Relaxed structures from a DFT study of Ge on W's site at the 1/2⟨111⟩ screw dislocation in W (Im-3m)

They can include metastable forms and reference structures, such as a clean host or a free molecule. Learned potentials proposed many of the starting structures, and made any amorphous part.

The defect in the dipole's cell (GeW692), relaxed in PBEsol with the first 510 atoms held:
693
Lattice="27.0911 -24.573 1.3645 27.0911 24.573 -1.3645 0 0 8.1959" pbc="T T T"
W 27.739 21.22 -1.048
W 14.846 12.286 -0.56
W 38.057 12.286 -0.622
W 18.725 10.058 -0.394
W 34.188 10.056 -0.444
W 18.725 14.513 -0.394
W 34.188 14.516 -0.444
W 18.73 5.598 -0.292
W 22.596 7.825 -0.271
W 30.321 7.82 -0.297
W 26.46 10.053 -0.285
W 22.595 12.285 -0.315
W 30.324 12.285 -0.341
W 26.46 14.517 -0.285
W 22.596 16.746 -0.27
W 30.321 16.75 -0.297
W 30.312 3.35 -0.165
W 26.457 5.587 -0.202
W 26.457 18.983 -0.201
W 30.312 21.222 -0.164
W 18.73 1.13 -0.056
W 9.648 3.382 -0.082
W 22.593 3.359 -0.137
W 26.447 1.117 -0.048
W 26.448 23.455 -0.047
W 9.663 7.834 0.073
W 18.719 -3.354 0.215
W 14.889 -1.138 0.218
W 13.558 5.616 0.33
W 13.552 10.061 0.293
W 4.501 -1.111 0.377
W 36.767 14.515 0.355
W 14.84 -5.6 0.491
W 8.349 1.134 0.536
W 17.436 7.83 0.506
W 32.897 7.823 0.546
W 17.432 12.285 0.46
W 32.9 12.285 0.502
W 32.897 16.749 0.546
W 38.052 -10.062 0.614
W 4.494 3.365 0.618
W 21.306 10.056 0.584
W 29.036 10.053 0.603
W 25.172 12.285 0.616
W 21.306 14.514 0.584
W 29.035 14.518 0.603
W 13.577 1.143 0.677
W 17.444 3.369 0.681
W 21.307 5.595 0.679
W 29.031 5.586 0.688
W 25.172 7.822 0.658
W 25.172 16.748 0.659
W 29.031 18.985 0.689
W 10.966 -7.831 0.756
W 10.956 -3.378 0.835
W 25.167 3.355 0.781
W 25.166 21.217 0.783
W 21.302 1.125 0.865
W 29.02 1.113 0.852
W 8.365 5.604 0.854
W 7.092 -5.594 1.009
W 29.011 -3.359 1.044
W 17.446 -1.116 1.026
W 25.157 -1.118 0.955
W 25.147 -18.984 1.107
W 25.147 -5.588 1.108
W 21.292 -3.351 1.072
W 12.257 3.415 1.137
W 12.257 7.837 1.137
W 32.874 -18.973 1.198
W 29.008 -16.746 1.177
W 25.144 -14.517 1.191
W 21.28 -12.286 1.248
W 29.009 -12.286 1.222
W 25.144 -10.054 1.192
W 21.283 -7.821 1.204
W 29.009 -7.825 1.177
W 32.874 -5.599 1.199
W 7.067 -1.116 1.246
W 32.879 -14.514 1.3
W 32.879 -10.059 1.301
W 17.422 -5.593 1.263
W 16.141 10.059 1.327
W 35.477 12.286 1.317
W 16.141 14.512 1.328
W 17.416 -10.056 1.35
W 13.556 -3.378 1.437
W 3.211 1.126 1.408
W 16.149 5.603 1.419
W 35.476 16.746 1.351
W 13.547 -12.287 1.528
W 36.758 -12.287 1.467
W 13.547 -7.831 1.515
W 20.017 7.828 1.501
W 23.884 10.054 1.53
W 31.611 10.053 1.461
W 20.015 12.285 1.454
W 27.748 12.285 1.518
W 23.884 14.516 1.531
W 31.611 14.518 1.461
W 10.935 1.141 1.594
W 7.069 3.37 1.591
W 23.882 5.591 1.617
W 31.605 5.588 1.551
W 27.747 7.82 1.56
W 27.747 16.75 1.561
W 23.882 18.98 1.618
W 31.605 18.983 1.552
W 40.643 -10.062 1.658
W 16.163 1.133 1.737
W 20.019 3.365 1.655
W 27.739 3.351 1.683
W 27.739 21.22 1.684
W 9.673 -5.6 1.781
W 23.876 1.121 1.778
W 27.728 -23.452 1.859
W 20.012 -1.111 1.896
W 27.729 -1.121 1.861
W 10.956 5.617 1.943
W 27.721 -18.98 2.021
W 27.722 -5.591 2.021
W 23.865 -3.352 1.955
W 31.585 -3.365 1.984
W 23.857 -16.751 2.078
W 31.587 -16.744 2.137
W 27.72 -14.516 2.108
W 23.856 -12.286 2.12
W 27.72 -10.055 2.108
W 23.857 -7.821 2.079
W 31.587 -7.828 2.138
W 19.999 -5.588 2.088
W 5.793 -3.355 2.058
W 16.145 -3.365 2.138
W 9.624 -1.138 2.056
W 38.057 12.286 2.11
W 31.589 -12.286 2.185
W 19.993 -10.054 2.177
W 1.929 -1.114 2.218
W 14.85 7.834 2.201
W 14.846 12.286 2.172
W 35.463 -14.513 2.311
W 16.127 -12.286 2.321
W 35.463 -10.06 2.311
W 16.128 -7.826 2.288
W 5.783 1.13 2.329
W 18.725 10.058 2.338
W 34.188 10.056 2.288
W 18.725 14.513 2.338
W 34.188 14.516 2.288
W 14.865 3.382 2.354
W 18.73 5.598 2.44
W 30.321 7.82 2.435
W 26.46 10.053 2.447
W 22.595 12.285 2.417
W 30.324 12.285 2.391
W 26.46 14.517 2.447
W 30.321 16.75 2.435
W 39.348 -12.287 2.501
W 12.256 -10.059 2.502
W 12.257 -5.603 2.502
W 12.258 -1.144 2.499
W 26.457 5.587 2.53
W 22.596 7.825 2.461
W 22.596 16.746 2.462
W 26.457 18.983 2.531
W 9.648 3.382 2.65
W 22.593 3.359 2.595
W 30.312 3.35 2.567
W 30.312 21.222 2.568
W 18.73 1.13 2.676
W 26.447 1.117 2.684
W 26.448 23.455 2.685
W 22.584 -1.114 2.787
W 30.302 -1.126 2.774
W 9.663 7.834 2.805
W 26.437 -21.217 2.856
W 8.368 -3.366 2.867
W 18.719 -3.354 2.947
W 26.438 -3.355 2.857
W 30.297 -18.976 2.959
W 26.432 -16.749 2.979
W 22.568 -14.518 3.035
W 26.432 -12.285 3.023
W 22.568 -10.053 3.035
W 26.432 -7.823 2.98
W 22.573 -5.587 2.95
W 30.297 -5.596 2.959
W 14.889 -1.138 2.95
W 13.552 10.061 3.025
W 34.168 -16.743 3.132
W 30.298 -14.515 3.054
W 18.704 -12.286 3.137
W 30.298 -10.057 3.055
W 18.707 -7.823 3.093
W 34.168 -7.831 3.133
W 4.501 -1.111 3.109
W 13.558 5.616 3.062
W 36.767 14.515 3.087
W 34.172 -12.286 3.178
W 14.84 -5.6 3.223
W 17.436 7.83 3.238
W 17.432 12.285 3.192
W 32.9 12.285 3.234
W 38.052 -14.512 3.345
W 14.837 -10.058 3.283
W 38.052 -10.062 3.346
W 8.349 1.134 3.268
W 32.897 7.823 3.278
W 21.306 10.056 3.316
W 29.036 10.053 3.335
W 25.172 12.285 3.348
W 21.306 14.514 3.316
W 29.035 14.518 3.335
W 32.897 16.749 3.278
W 13.577 1.143 3.409
W 4.494 3.365 3.35
W 17.444 3.369 3.413
W 21.307 5.595 3.411
W 29.031 5.586 3.42
W 25.172 7.822 3.39
W 25.172 16.748 3.391
W 29.031 18.985 3.421
W 10.966 -7.831 3.488
W 25.167 3.355 3.513
W 25.166 21.217 3.515
W 10.956 -3.378 3.567
W 21.302 1.125 3.597
W 29.02 1.113 3.584
W 8.365 5.604 3.586
W 7.092 -5.594 3.741
W 25.157 -1.118 3.687
W 29.011 -21.213 3.774
W 25.147 -18.984 3.839
W 25.147 -5.588 3.84
W 21.292 -3.351 3.804
W 29.011 -3.359 3.776
W 17.446 -1.116 3.758
W 32.874 -18.973 3.93
W 29.008 -16.746 3.909
W 25.144 -14.517 3.923
W 25.144 -10.054 3.924
W 21.283 -7.821 3.936
W 29.009 -7.825 3.909
W 32.874 -5.599 3.931
W 12.257 3.415 3.869
W 12.257 7.837 3.869
W 32.879 -14.514 4.032
W 21.28 -12.286 3.98
W 29.009 -12.286 3.954
W 32.879 -10.059 4.033
W 17.422 -5.593 3.995
W 7.067 -1.116 3.978
W 35.477 12.286 4.049
W 17.416 -10.056 4.082
W 3.211 1.126 4.14
W 16.141 10.059 4.059
W 16.141 14.512 4.06
W 35.476 16.746 4.083
W 36.758 -12.287 4.199
W 13.547 -7.831 4.247
W 13.556 -3.378 4.169
W 16.149 5.603 4.151
W 20.017 7.828 4.233
W 31.611 10.053 4.193
W 20.015 12.285 4.186
W 31.611 14.518 4.193
W 13.547 -12.287 4.26
W 10.935 1.141 4.326
W 7.069 3.37 4.323
W 23.882 5.591 4.349
W 31.605 5.588 4.283
W 27.747 7.82 4.292
W 23.884 10.054 4.262
W 27.748 12.285 4.25
W 23.884 14.516 4.263
W 27.747 16.75 4.293
W 31.605 18.983 4.283
W 40.643 -10.062 4.39
W 20.019 3.365 4.387
W 27.739 3.351 4.415
W 23.882 18.98 4.35
W 27.739 21.22 4.416
W 9.673 -5.6 4.513
W 16.163 1.133 4.469
W 23.876 1.121 4.51
W 27.728 -23.452 4.591
W 20.012 -1.111 4.628
W 27.729 -1.121 4.593
W 23.865 -3.352 4.687
W 31.585 -3.365 4.716
W 10.956 5.617 4.675
W 27.721 -18.98 4.753
W 23.857 -16.751 4.81
W 27.72 -14.516 4.84
W 27.72 -10.055 4.84
W 23.857 -7.821 4.811
W 19.999 -5.588 4.82
W 27.722 -5.591 4.753
W 5.793 -3.355 4.79
W 9.624 -1.138 4.788
W 38.057 12.286 4.842
W 31.587 -16.744 4.869
W 23.856 -12.286 4.852
W 31.589 -12.286 4.917
W 19.993 -10.054 4.909
W 31.587 -7.828 4.87
W 16.145 -3.365 4.87
W 14.85 7.834 4.933
W 14.846 12.286 4.904
W 35.463 -14.513 5.043
W 35.463 -10.06 5.043
W 16.128 -7.827 5.02
W 1.929 -1.114 4.95
W 34.188 10.056 5.02
W 34.188 14.516 5.02
W 16.127 -12.286 5.053
W 5.783 1.13 5.061
W 14.865 3.382 5.086
W 18.725 10.058 5.07
W 22.595 12.285 5.149
W 30.324 12.285 5.123
W 18.725 14.513 5.07
W 39.348 -12.287 5.233
W 12.256 -10.059 5.234
W 12.257 -5.603 5.234
W 12.258 -1.144 5.231
W 18.73 5.598 5.172
W 22.596 7.825 5.193
W 30.321 7.82 5.167
W 26.46 10.053 5.179
W 26.46 14.517 5.179
W 22.596 16.746 5.194
W 30.321 16.75 5.167
W 22.593 3.359 5.327
W 30.312 3.35 5.299
W 26.457 5.587 5.262
W 26.457 18.983 5.263
W 30.312 21.222 5.3
W 18.73 1.13 5.408
W 26.447 1.117 5.416
W 9.648 3.382 5.382
W 26.448 23.455 5.417
W 22.584 -1.114 5.519
W 30.302 -1.126 5.506
W 9.663 7.834 5.537
W 26.437 -21.217 5.588
W 8.368 -3.366 5.599
W 26.438 -3.355 5.589
W 30.297 -18.976 5.691
W 26.432 -16.749 5.711
W 26.432 -7.823 5.712
W 22.573 -5.587 5.682
W 30.297 -5.596 5.691
W 18.719 -3.354 5.679
W 14.889 -1.138 5.682
W 22.568 -14.518 5.767
W 30.298 -14.515 5.786
W 26.432 -12.285 5.755
W 22.568 -10.053 5.767
W 30.298 -10.057 5.786
W 18.707 -7.823 5.825
W 4.501 -1.111 5.841
W 13.558 5.616 5.794
W 13.552 10.061 5.757
W 36.767 14.515 5.819
W 34.168 -16.743 5.864
W 18.704 -12.286 5.869
W 34.172 -12.286 5.91
W 34.168 -7.831 5.865
W 17.432 12.285 5.924
W 14.837 -10.058 6.015
W 14.84 -5.6 5.955
W 8.349 1.134 6
W 17.436 7.83 5.97
W 32.897 7.823 6.01
W 21.306 10.056 6.048
W 32.9 12.285 5.966
W 21.306 14.514 6.048
W 32.897 16.749 6.01
W 38.052 -14.512 6.077
W 38.052 -10.062 6.078
W 13.577 1.143 6.141
W 4.494 3.365 6.082
W 17.444 3.369 6.145
W 21.307 5.595 6.143
W 25.172 7.822 6.122
W 29.036 10.053 6.067
W 25.172 12.285 6.08
W 29.035 14.518 6.067
W 25.172 16.748 6.123
W 10.966 -7.831 6.22
W 25.167 3.355 6.245
W 29.031 5.586 6.152
W 29.031 18.985 6.153
W 25.166 21.217 6.247
W 10.956 -3.378 6.299
W 21.302 1.125 6.329
W 29.02 1.113 6.316
W 8.365 5.604 6.318
W 25.157 -1.118 6.419
W 29.011 -21.213 6.506
W 7.092 -5.594 6.473
W 21.292 -3.351 6.536
W 29.011 -3.359 6.508
W 17.446 -1.116 6.49
W 25.147 -18.984 6.571
W 29.008 -16.746 6.641
W 29.009 -7.825 6.641
W 25.147 -5.588 6.572
W 12.257 3.415 6.601
W 12.257 7.837 6.601
W 32.874 -18.973 6.662
W 25.144 -14.517 6.655
W 21.28 -12.286 6.712
W 29.009 -12.286 6.686
W 25.144 -10.054 6.655
W 21.283 -7.821 6.668
W 17.422 -5.593 6.727
W 32.874 -5.599 6.663
W 7.067 -1.116 6.71
W 32.879 -14.514 6.764
W 17.416 -10.056 6.814
W 32.879 -10.059 6.765
W 16.141 10.059 6.791
W 35.477 12.286 6.781
W 16.141 14.512 6.792
W 35.476 16.746 6.815
W 36.758 -12.287 6.931
W 13.556 -3.378 6.901
W 3.211 1.126 6.872
W 16.149 5.603 6.883
W 31.611 10.053 6.925
W 20.015 12.285 6.918
W 31.611 14.518 6.926
W 13.547 -12.287 6.992
W 13.547 -7.831 6.979
W 31.605 5.588 7.015
W 20.017 7.828 6.965
W 27.747 7.82 7.024
W 23.884 10.054 6.994
W 27.748 12.285 6.982
W 23.884 14.516 6.995
W 27.747 16.75 7.025
W 31.605 18.983 7.016
W 40.643 -10.062 7.122
W 10.935 1.141 7.058
W 7.069 3.37 7.055
W 20.019 3.365 7.119
W 27.739 3.351 7.147
W 23.882 5.591 7.081
W 23.882 18.98 7.082
W 9.673 -5.6 7.245
W 16.163 1.133 7.201
W 23.876 1.121 7.242
W 27.728 -23.452 7.323
W 27.729 -1.121 7.325
W 23.865 -3.352 7.419
W 31.585 -3.365 7.448
W 20.012 -1.111 7.36
W 10.956 5.617 7.407
W 27.721 -18.98 7.485
W 23.857 -16.751 7.542
W 23.857 -7.821 7.543
W 27.722 -5.591 7.485
W 5.793 -3.355 7.522
W 9.624 -1.138 7.52
W 31.587 -16.744 7.601
W 27.72 -14.516 7.572
W 23.856 -12.286 7.584
W 31.589 -12.286 7.649
W 19.993 -10.054 7.641
W 27.72 -10.055 7.572
W 31.587 -7.828 7.602
W 19.999 -5.588 7.552
W 16.145 -3.365 7.602
W 1.929 -1.114 7.682
W 14.85 7.834 7.665
W 35.463 -14.513 7.775
W 16.127 -12.286 7.785
W 35.463 -10.06 7.775
W 16.128 -7.827 7.752
W 5.783 1.13 7.793
W 14.865 3.382 7.819
W 39.348 -12.287 7.966
W 12.256 -10.059 7.966
W 12.257 -5.603 7.966
W 12.258 -1.144 7.963
W 30.302 -1.126 8.238
W 26.437 -21.217 8.32
W 8.368 -3.366 8.331
W 26.438 -3.355 8.321
W 22.584 -1.114 8.251
W 30.297 -18.976 8.423
W 26.432 -16.749 8.443
W 26.432 -7.823 8.444
W 22.573 -5.587 8.414
W 30.297 -5.596 8.423
W 22.568 -14.518 8.499
W 30.298 -14.515 8.518
W 26.432 -12.285 8.487
W 22.568 -10.053 8.499
W 30.298 -10.057 8.519
W 34.168 -16.743 8.596
W 18.704 -12.286 8.601
W 34.172 -12.286 8.642
W 18.707 -7.823 8.557
W 34.168 -7.831 8.597
W 14.837 -10.058 8.748
W 38.052 -14.512 8.809
W 29.011 -21.213 9.238
W 44.516 5.597 -0.095
W 40.631 3.388 0.122
W 34.16 -3.37 0.226
W 38.03 -1.147 0.231
W 40.638 7.827 0.161
W 47.107 -3.363 0.278
W 43.225 -1.085 0.314
W 50.966 -1.122 0.409
W 36.765 5.596 0.43
W 36.767 10.056 0.36
W 47.105 1.113 0.525
W 38.047 -5.613 0.571
W 36.706 1.129 0.703
W 32.884 3.353 0.696
W 47.091 5.591 0.725
W 21.306 18.977 0.674
W 41.94 -7.832 0.828
W 43.228 3.373 0.791
W 43.219 7.824 0.932
W 41.953 -3.375 0.961
W 32.874 -1.131 0.965
W 45.819 -5.597 1.063
W 39.347 10.057 1.143
W 21.283 -16.751 1.205
W 49.681 -3.359 1.225
W 39.348 5.596 1.159
W 36.74 -3.381 1.279
W 45.816 -1.127 1.292
W 39.291 1.147 1.255
W 17.415 -14.517 1.353
W 36.754 -7.833 1.436
W 49.675 1.113 1.419
W 35.477 7.825 1.357
W 35.457 3.363 1.513
W 20.016 16.745 1.498
W 41.957 1.158 1.611
W 45.812 3.36 1.585
W 40.646 -5.612 1.683
W 31.593 1.11 1.746
W 44.526 -7.83 1.864
W 35.438 -1.136 1.907
W 41.929 5.603 1.881
W 41.928 10.055 1.924
W 23.866 -21.221 1.954
W 44.524 -3.355 2.016
W 40.654 -1.148 1.959
W 38.058 7.827 2.138
W 19.992 -14.519 2.178
W 35.455 -5.603 2.217
W 48.389 -1.125 2.221
W 38.035 3.379 2.238
W 52.247 1.117 2.32
W 44.534 1.117 2.375
W 48.383 3.349 2.436
W 34.183 5.591 2.383
W 39.348 -7.837 2.498
W 39.345 -3.412 2.488
W 34.158 1.113 2.619
W 44.508 5.586 2.635
W 43.239 -5.601 2.769
W 40.637 3.376 2.844
W 40.636 7.824 2.894
W 22.573 -18.986 2.951
W 34.16 -3.37 2.959
W 47.103 -3.364 3.011
W 38.018 -1.148 2.962
W 18.706 -16.749 3.096
W 43.249 -1.141 3.064
W 50.967 -1.123 3.142
W 36.768 10.055 3.092
W 36.767 5.598 3.165
W 38.044 -5.617 3.302
W 47.094 1.111 3.258
W 36.717 1.134 3.435
W 32.885 3.353 3.429
W 21.306 18.976 3.407
W 43.235 3.362 3.523
W 47.088 5.59 3.457
W 41.941 -7.834 3.56
W 41.951 -3.394 3.686
W 32.875 -1.131 3.699
W 43.218 7.822 3.666
W 45.819 -5.599 3.792
W 21.283 -16.751 3.936
W 39.355 5.586 3.901
W 39.348 10.057 3.875
W 36.736 -3.385 4.012
W 49.681 -3.359 3.956
W 45.823 -1.134 4.02
W 39.331 1.133 3.961
W 17.415 -14.515 4.084
W 35.477 7.824 4.09
W 36.754 -7.834 4.168
W 49.675 1.113 4.15
W 35.462 3.361 4.247
W 20.017 16.744 4.231
W 41.985 1.107 4.285
W 45.816 3.353 4.31
W 40.646 -5.618 4.416
W 31.594 1.11 4.478
W 44.526 -7.83 4.597
W 35.443 -1.135 4.64
W 41.931 5.593 4.608
W 23.865 -21.22 4.686
W 40.646 -1.191 4.664
W 41.928 10.055 4.655
W 44.529 -3.366 4.758
W 19.993 -14.518 4.911
W 38.059 7.826 4.867
W 35.455 -5.603 4.95
W 48.391 -1.126 4.955
W 38.053 3.372 4.963
W 44.538 1.105 5.107
W 52.246 1.117 5.052
W 34.185 5.59 5.115
W 39.347 -7.838 5.23
W 39.335 -3.42 5.22
W 48.385 3.351 5.168
W 34.163 1.114 5.351
W 44.516 5.594 5.368
W 43.237 -5.602 5.504
W 40.676 3.327 5.595
W 40.638 7.826 5.626
W 22.573 -18.986 5.682
W 34.16 -3.37 5.691
W 47.107 -3.363 5.744
W 38.026 -1.139 5.692
W 18.706 -16.748 5.827
W 43.255 -1.152 5.786
W 36.768 10.055 5.824
W 50.966 -1.122 5.874
W 36.767 5.595 5.896
W 38.045 -5.617 6.038
W 47.108 1.112 5.987
W 21.306 18.977 6.139
W 36.734 1.133 6.169
W 32.886 3.352 6.161
W 43.261 3.37 6.241
W 47.091 5.591 6.188
W 41.94 -7.833 6.293
W 41.946 -3.382 6.423
W 32.876 -1.132 6.43
W 43.218 7.822 6.395
W 45.818 -5.596 6.525
W 39.352 5.597 6.619
W 39.348 10.057 6.607
W 21.283 -16.75 6.669
W 36.739 -3.379 6.744
W 49.682 -3.36 6.689
W 39.385 1.131 6.689
W 17.415 -14.516 6.817
W 45.818 -1.129 6.756
W 35.477 7.824 6.822
W 36.754 -7.834 6.9
W 49.673 1.113 6.883
Ge 42.035 1.17 7.047
W 35.463 3.359 6.976
W 45.823 3.361 7.045
W 20.016 16.745 6.962
W 40.646 -5.611 7.149
W 31.593 1.11 7.209
W 44.526 -7.829 7.329
W 41.931 5.596 7.341
W 23.865 -21.221 7.418
W 35.445 -1.135 7.371
W 40.676 -1.105 7.427
W 41.928 10.056 7.388
W 44.532 -3.363 7.495
W 19.993 -14.517 7.643
W 38.06 7.825 7.601
W 35.455 -5.602 7.682
W 48.389 -1.126 7.688
W 38.044 3.368 7.697
W 52.248 1.117 7.784
W 34.184 5.59 7.847
W 44.552 1.135 7.852
W 48.385 3.351 7.901
W 39.347 -7.837 7.962
W 39.353 -3.399 7.95
W 34.158 1.115 8.08
W 43.238 -5.6 8.234
W 22.574 -18.986 8.414
W 18.706 -16.751 8.56
